Relaxed structures from a DFT study of BCl3 adsorbed on GaN(0001), with NH2 on three in four of the top Ga atoms and NH3 on the rest

They can include metastable forms and reference structures, such as a clean host or a free molecule. Learned potentials proposed many of the starting structures, and made any amorphous part.

A slab (BCl3Ga48H36N60), relaxed in r2SCAN+rVV10 with the first 57 atoms held:
148
Lattice="11.0056 0 0 -5.5028 9.5311 0 0 0 33" pbc="T T F"
H 1.828 0.011 5
H -0.904 1.588 5
H 1.828 3.165 5
H 7.331 3.188 5
H 4.598 4.766 5
H 7.33 6.342 5
H 1.827 6.365 5
H -0.904 7.942 5
H 1.828 9.52 5
N 7.339 0.003 6.02
N 4.586 1.588 5.954
N 10.085 1.588 6.02
N 1.836 3.18 6.02
N 7.339 3.174 6.02
N -0.917 4.766 5.954
N 4.582 4.766 6.02
N -3.667 6.357 6.02
N 1.836 6.351 6.02
N -0.921 7.942 6.02
N 4.586 7.943 5.954
N -3.667 9.528 6.02
Ga 3.708 0.068 6.603
Ga 0.917 1.588 6.64
Ga 6.341 1.589 6.604
Ga 3.708 3.109 6.603
Ga -1.795 3.245 6.604
Ga 0.839 4.766 6.603
Ga 6.42 4.766 6.64
Ga -1.795 6.286 6.603
Ga 3.708 6.422 6.603
Ga 0.917 7.943 6.64
Ga 6.342 7.943 6.603
Ga 3.708 9.463 6.604
N 3.668 0 8.56
N 9.171 0 8.56
N 0.917 1.589 8.56
N 6.42 1.589 8.56
N -1.834 3.177 8.56
N 3.668 3.177 8.56
N 0.917 4.766 8.56
N 6.42 4.766 8.56
N -1.834 6.354 8.56
N 3.668 6.354 8.56
N -4.586 7.943 8.56
N 0.917 7.943 8.56
Ga 1.834 0 9.198
Ga 7.337 0 9.198
Ga -0.917 1.589 9.198
Ga 4.586 1.589 9.198
Ga 1.834 3.177 9.198
Ga 7.337 3.177 9.198
Ga -0.917 4.766 9.198
Ga 4.586 4.766 9.198
Ga -3.668 6.354 9.198
Ga 1.834 6.354 9.198
Ga -0.917 7.943 9.198
Ga 4.586 7.943 9.198
N 1.839 0.006 11.137
N 7.335 0 11.143
N 4.59 1.589 11.15
N 10.092 1.578 11.142
N 1.829 3.175 11.136
N 7.333 3.18 11.141
N -0.919 4.762 11.139
N 4.586 4.764 11.135
N 1.833 6.364 11.143
N 7.33 6.355 11.135
N -0.911 7.938 11.141
N 4.586 7.947 11.152
Ga 9.163 0.001 11.798
Ga 0.921 1.588 11.802
Ga 6.427 1.59 11.787
Ga 3.661 3.182 11.783
Ga 9.172 3.167 11.777
Ga 0.919 4.768 11.778
Ga 6.416 4.77 11.797
Ga 3.671 6.349 11.782
Ga -1.843 6.351 11.776
Ga 0.918 7.949 11.805
Ga -4.577 7.952 11.788
Ga -1.832 9.524 11.786
N 0.923 1.588 13.734
N 3.656 3.179 13.723
N 9.174 3.157 13.71
N 0.917 4.777 13.717
N 6.412 4.775 13.728
N -1.853 6.341 13.711
N 3.675 6.345 13.724
N -4.574 7.966 13.732
N -1.817 9.517 13.729
N 6.433 1.594 13.752
N 0.922 7.96 13.757
N 3.639 9.528 13.764
Ga 4.584 1.591 14.291
Ga -0.923 4.755 14.29
Ga 4.589 7.932 14.302
Ga 1.856 0.023 14.409
Ga 7.311 0.015 14.398
Ga -0.905 1.587 14.398
Ga 1.819 3.184 14.399
Ga 7.35 3.207 14.39
Ga 4.587 4.754 14.399
Ga 1.844 6.352 14.38
Ga 7.323 6.36 14.392
Ga -0.92 7.909 14.385
N 1.939 6.566 16.248
N -0.846 7.593 16.242
N 2.103 0.219 16.288
N -0.751 1.376 16.278
N 4.577 1.714 16.258
N 1.612 3.295 16.284
N 7.446 3.401 16.259
N 4.641 4.582 16.293
N -0.964 4.657 16.263
N 7.12 6.397 16.288
N 4.77 7.944 16.275
H 2.097 8.312 16.442
H 8.589 0.101 16.46
H 4.669 2.723 16.495
H -1.89 4.266 16.53
H 5.591 7.34 16.489
N 2.099 9.369 16.538
H 3.658 1.343 16.556
H 0.065 1.922 16.558
H 6.536 3.68 16.621
H -0.195 4.044 16.569
H -0.832 5.609 16.621
H -1.751 7.39 16.647
H 4.941 8.926 16.556
H 1.849 4.204 16.663
H 5.213 5.286 16.749
H 7.445 5.552 16.749
H 1.051 6.591 16.737
H -2.776 9.062 16.693
H 5.291 1.196 16.765
H 2.073 2.576 16.828
H 7.689 2.573 16.788
H 3.742 4.546 16.755
H 2.62 6.07 16.802
H -3.498 7.198 16.769
H 3.974 7.608 16.813
H -0.418 8.285 16.846
H 1.269 0.272 16.861
H 9.512 1.746 16.865
B 1.893 9.523 18.104
Cl 0.119 9.429 18.672
Cl 8.095 1.577 18.779
Cl 2.823 8.12 18.951

A slab (BCl3Ga48H36N60), relaxed in r2SCAN+rVV10 with the first 57 atoms held:
148
Lattice="11.0056 0 0 -5.5028 9.5311 0 0 0 33" pbc="T T F"
H 1.828 0.011 5
H -0.904 1.588 5
H 1.828 3.165 5
H 7.331 3.188 5
H 4.598 4.766 5
H 7.33 6.342 5
H 1.827 6.365 5
H -0.904 7.942 5
H 1.828 9.52 5
N 7.339 0.003 6.02
N 4.586 1.588 5.954
N 10.085 1.588 6.02
N 1.836 3.18 6.02
N 7.339 3.174 6.02
N -0.917 4.766 5.954
N 4.582 4.766 6.02
N -3.667 6.357 6.02
N 1.836 6.351 6.02
N -0.921 7.942 6.02
N 4.586 7.943 5.954
N -3.667 9.528 6.02
Ga 3.708 0.068 6.603
Ga 0.917 1.588 6.64
Ga 6.341 1.589 6.604
Ga 3.708 3.109 6.603
Ga -1.795 3.245 6.604
Ga 0.839 4.766 6.603
Ga 6.42 4.766 6.64
Ga -1.795 6.286 6.603
Ga 3.708 6.422 6.603
Ga 0.917 7.943 6.64
Ga 6.342 7.943 6.603
Ga 3.708 9.463 6.604
N 3.668 0 8.56
N 9.171 0 8.56
N 0.917 1.589 8.56
N 6.42 1.589 8.56
N -1.834 3.177 8.56
N 3.668 3.177 8.56
N 0.917 4.766 8.56
N 6.42 4.766 8.56
N -1.834 6.354 8.56
N 3.668 6.354 8.56
N -4.586 7.943 8.56
N 0.917 7.943 8.56
Ga 1.834 0 9.198
Ga 7.337 0 9.198
Ga -0.917 1.589 9.198
Ga 4.586 1.589 9.198
Ga 1.834 3.177 9.198
Ga 7.337 3.177 9.198
Ga -0.917 4.766 9.198
Ga 4.586 4.766 9.198
Ga -3.668 6.354 9.198
Ga 1.834 6.354 9.198
Ga -0.917 7.943 9.198
Ga 4.586 7.943 9.198
N 1.836 0.003 11.145
N -0.912 1.586 11.137
N 4.586 1.587 11.147
N 1.831 3.172 11.137
N 7.337 3.183 11.137
N -0.919 4.767 11.146
N 4.592 4.764 11.136
N 1.832 6.361 11.136
N 7.334 6.354 11.145
N -0.916 7.941 11.144
N 4.588 7.944 11.145
N 1.828 9.529 11.137
Ga 9.164 0.004 11.779
Ga 0.917 1.588 11.802
Ga 6.427 1.593 11.782
Ga 3.665 3.182 11.779
Ga 9.171 3.17 11.78
Ga 0.923 4.767 11.776
Ga 6.421 4.766 11.805
Ga 3.667 6.349 11.776
Ga -1.84 6.357 11.792
Ga -4.581 7.947 11.792
Ga 0.916 7.944 11.803
Ga -1.833 9.526 11.793
N 9.155 0.003 13.719
N 0.917 1.587 13.742
N 6.432 1.601 13.723
N 3.661 3.185 13.718
N 9.174 3.163 13.72
N 0.926 4.768 13.715
N 6.422 4.768 13.744
N 3.666 6.346 13.712
N -1.845 6.351 13.746
N 0.914 7.945 13.741
N -4.584 7.955 13.746
N -1.826 9.525 13.748
Ga 4.592 1.603 14.289
Ga -0.909 4.754 14.286
Ga 4.571 7.942 14.286
Ga 1.843 0.015 14.408
Ga 7.324 0.003 14.397
Ga 10.09 1.575 14.389
Ga 1.828 3.181 14.391
Ga 7.347 3.189 14.4
Ga 4.585 4.765 14.394
Ga 1.838 6.358 14.389
Ga 7.32 6.357 14.406
Ga -0.909 7.927 14.408
N 7.187 0.074 16.311
N 1.986 0.17 16.31
N 10.108 1.412 16.298
N 4.667 1.693 16.279
N 1.772 3.196 16.316
N 7.49 3.281 16.313
N -0.851 4.662 16.277
N 4.63 4.669 16.305
N 1.913 6.439 16.296
N 7.125 6.408 16.308
N -0.845 7.728 16.31
N 4.465 7.939 16.276
H 4.718 2.696 16.543
H -0.008 4.125 16.546
H 3.571 7.476 16.535
H 5.512 1.176 16.58
H 1.887 2.209 16.572
H -1.716 4.191 16.592
H 5.426 5.248 16.584
H 1.009 6.817 16.59
H 4.49 8.924 16.587
H 8.048 0.451 16.697
H 3.816 1.284 16.672
H -0.046 1.828 16.662
H 9.376 1.986 16.709
H 7.396 2.35 16.709
H 2.633 3.621 16.651
H 6.684 3.775 16.685
H 3.838 5.154 16.719
H 1.915 5.506 16.697
H -0.778 5.612 16.652
H -3.654 7.313 16.703
H 5.251 7.401 16.65
H -1.741 7.485 16.714
H 1.663 8.656 16.676
H -2.837 9.066 16.71
H 1.127 0.086 16.841
H 7.627 5.7 16.832
H -0.468 8.514 16.829
Cl 0.211 2.152 19.423
Cl 3.151 2.844 19.407
B 1.48 3.344 19.351
Cl 1.081 5.041 19.393
